Relaxed surfaces of Se15Pb12Bi2 (R-3m)

Miller indices refer to the conventional cell with roughly a = 4.3 Å, c = 157.6 Å. A slab's termination, or an adsorbate's site, needn't be the most stable one. Unless it was free, the lattice is the bulk crystal's, which may come from another functional.

A (0001) slab (2 Bi, 12 Pb and 15 Se atoms), relaxed in r2SCAN+rVV10:
29
Lattice="4.3034 0 0 -2.1517 3.7268 0 0 0 64.0935" pbc="T T F"
Se 0 0 7.235
Bi 2.152 1.242 8.681
Se 0 2.485 10.569
Pb 0 0 12.337
Se 2.152 1.242 14.153
Pb 0 2.485 15.931
Se 0 0 17.732
Pb 2.152 1.242 19.516
Se 0 2.485 21.31
Pb 0 0 23.097
Se 2.152 1.242 24.889
Pb 0 2.485 26.677
Se 0 0 28.468
Pb 2.152 1.242 30.257
Se 0 2.485 32.047
Pb 0 0 33.836
Se 2.152 1.242 35.626
Pb 0 2.485 37.416
Se 0 0 39.205
Pb 2.152 1.242 40.996
Se 0 2.485 42.783
Pb 0 0 44.577
Se 2.152 1.242 46.362
Pb 0 2.485 48.162
Se 0 0 49.94
Pb 2.152 1.242 51.757
Se 0 2.485 53.524
Bi 0 0 55.413
Se 2.152 1.242 56.859
